Relaxed surfaces of HfTi3C2 (P-3m1)

Miller indices refer to the conventional cell with roughly a = 6.2 Å, c = 5.1 Å. A slab's termination, or an adsorbate's site, needn't be the most stable one. Unless it was free, the lattice is the bulk crystal's, which may come from another functional.

A (0001) slab (12 C, 6 Hf and 18 Ti atoms), relaxed in r2SCAN:
36
Lattice="6.2274 0 0 -3.1137 5.3931 0 0 0 27.7148" pbc="T T F"
Hf 0 3.595 7.502
Ti 1.54 0.889 7.737
Ti 4.688 0.889 7.737
Ti 3.114 3.615 7.737
C 0 0 8.838
C 3.114 0.001 8.794
C 1.557 2.696 8.794
C 4.67 2.696 8.794
Ti 0 1.8 9.979
Ti -1.555 4.493 9.979
Ti 1.555 4.493 9.979
Hf 3.114 1.798 10.15
Hf 0 3.595 12.541
Ti 1.557 0.899 12.714
Ti 4.67 0.899 12.714
Ti 3.114 3.595 12.714
C 0 0 13.857
C 3.114 0 13.857
C -1.557 2.697 13.857
C 1.557 2.697 13.857
Ti 0 1.798 15.001
Ti -1.557 4.494 15.001
Ti 1.557 4.494 15.001
Hf 3.114 1.798 15.174
Hf 0 3.595 17.565
Ti 1.559 0.9 17.736
Ti 4.668 0.9 17.736
Ti 3.114 3.593 17.736
C 0 0 18.877
C -1.556 2.697 18.921
C 1.556 2.697 18.921
C 0 5.392 18.921
Ti 0 1.778 19.977
Ti -1.574 4.504 19.977
Ti 1.574 4.504 19.977
Hf 3.114 1.798 20.213

A (10-12) slab (20 C, 10 Hf and 30 Ti atoms), relaxed in r2SCAN with the first 22 atoms held:
60
Lattice="6.2274 0 0 0 11.9054 0 0 0 26.7377" pbc="T T F"
Ti 0 10.758 11.248
Hf 3.114 10.835 11.41
C 0 7.019 11.738
C 3.114 7.019 11.738
Hf 3.114 3.204 12.066
Ti 0 3.281 12.227
Ti 1.556 8.316 12.389
Ti 4.672 8.316 12.389
C 1.557 4.576 12.879
C 4.671 4.576 12.879
Ti 1.558 0.836 13.37
Ti 4.669 0.836 13.37
Ti 3.114 5.872 13.531
Hf 0 5.949 13.693
C 0 2.133 14.021
C 3.114 2.133 14.021
Hf 0 10.224 14.349
Ti 3.114 10.3 14.51
Ti 1.558 3.43 14.672
Ti 4.669 3.43 14.672
C 1.557 11.596 15.162
C 4.671 11.596 15.162
Hf 3.114 1.138 7.595
Ti 0 1.234 7.793
C 1.566 2.548 8.299
C 4.661 2.548 8.299
Ti 1.539 10.726 8.843
Ti 4.688 10.726 8.843
Ti 3.114 3.688 9.07
Hf 0 3.844 9.135
C 3.114 0.049 9.459
C 0 0.059 9.502
Hf 0 8.03 9.794
Ti 3.114 8.13 9.978
Ti 1.55 1.378 10.181
Ti 4.678 1.378 10.181
C 1.561 9.435 10.507
C 4.667 9.435 10.507
Ti 1.548 5.698 11.122
Ti 4.679 5.698 11.122
Ti 1.56 7.869 15.648
Ti 4.668 7.869 15.648
Ti 0 1.024 15.785
Hf 3.114 1.085 15.937
C 0 9.182 16.374
C 3.114 9.175 16.359
Hf 3.114 5.292 16.557
Ti 0 5.359 16.718
Ti 1.56 10.477 16.925
Ti 4.667 10.477 16.925
C 1.556 6.691 17.429
C 4.671 6.691 17.429
Ti 1.529 3.016 17.789
Ti 4.698 3.016 17.789
Ti 3.114 7.921 18.055
Hf 0 8.008 18.25
C 0 4.189 18.557
C 3.114 4.157 18.57
Ti 1.567 5.465 19.099
Ti 4.66 5.465 19.099

A (10-11) slab (12 C, 6 Hf and 18 Ti atoms), relaxed in r2SCAN with the first 12 atoms held:
36
Lattice="6.2274 0 0 -3.1137 7.3813 0 0 0 24.7726" pbc="T T F"
Ti 1.558 2.006 11.182
Ti 4.669 2.006 11.182
C 0 3.441 11.4
C 3.114 3.441 11.4
Ti -1.558 4.876 11.618
Ti 1.558 4.876 11.618
Hf 3.114 7.296 12.892
Ti 3.114 0.037 13.022
C 1.557 1.471 13.241
C 4.671 1.471 13.241
Ti 0 2.904 13.461
Hf 3.114 3.027 13.59
Ti -1.54 6 7.599
Ti 1.54 6 7.599
C 0 0.01 7.692
C 3.114 0.041 7.675
Ti 1.531 1.367 8.074
Ti 4.697 1.367 8.074
Hf 3.114 3.855 9.245
Ti 0 3.96 9.367
C -1.551 5.398 9.558
C 1.551 5.398 9.558
Ti 3.114 6.879 9.813
Hf 0 6.997 9.947
Ti -1.553 5.403 14.827
Ti 1.553 5.403 14.827
C 0 6.887 15.062
C 3.114 6.871 15.069
Ti 1.55 0.929 15.272
Ti 4.677 0.929 15.272
Hf 0 3.417 16.56
Ti 3.114 3.598 16.591
C -1.56 4.923 16.986
C 1.56 4.923 16.986
Ti 0 6.331 17.042
Hf 3.114 6.501 17.172

A (20-21) slab (20 C, 10 Hf and 30 Ti atoms), relaxed in r2SCAN:
60
Lattice="6.2274 0 0 -3.1137 11.4315 0 0 0 25.0218" pbc="T T F"
C 0 2.661 7.741
Ti 1.578 3.995 7.704
Ti 4.649 3.995 7.704
C -1.551 8.327 7.717
C 1.551 8.327 7.717
Ti 0 9.664 7.667
Hf 3.114 9.827 7.658
C 3.114 2.63 7.764
Hf 0 6.747 7.953
Ti 1.534 1.222 8.078
Ti 4.693 1.222 8.078
Ti 3.114 6.896 8.065
Ti 3.114 2.761 9.925
Ti -1.558 8.482 9.905
Ti 1.558 8.482 9.905
Hf 0 2.918 10.027
C 0 7.025 10.129
C 1.554 1.302 10.161
C 4.674 1.302 10.161
C 3.114 7.027 10.152
Ti 1.564 5.601 10.329
Ti 4.663 5.601 10.329
Hf 0 11.153 10.266
Ti 3.114 11.315 10.332
Ti 3.114 7.136 12.248
Ti 1.555 1.424 12.263
Ti 4.672 1.424 12.263
Hf 0 7.293 12.327
C 0 0 12.511
C 3.114 0 12.511
C -1.557 5.716 12.511
C 1.557 5.716 12.511
Hf 3.114 4.138 12.694
Ti 0 4.295 12.773
Ti -1.558 10.008 12.759
Ti 1.558 10.008 12.759
Ti 0 0.116 14.69
Ti -1.549 5.83 14.693
Ti 1.549 5.83 14.693
Hf 3.114 0.278 14.756
C 0 4.405 14.87
C 3.114 4.406 14.893
C -1.56 10.13 14.861
C 1.56 10.13 14.861
Hf 3.114 8.513 14.995
Ti 1.556 2.949 15.117
Ti 4.672 2.949 15.117
Ti 0 8.671 15.097
Ti -1.58 10.21 16.944
Ti 1.58 10.21 16.944
Ti 0 4.536 16.957
Hf 3.114 4.685 17.069
C 1.563 3.105 17.305
C 4.665 3.105 17.305
Ti -1.535 7.437 17.318
Ti 1.535 7.437 17.318
C 0 8.801 17.258
C 3.114 8.77 17.281
Hf 0 1.605 17.364
Ti 3.114 1.768 17.355
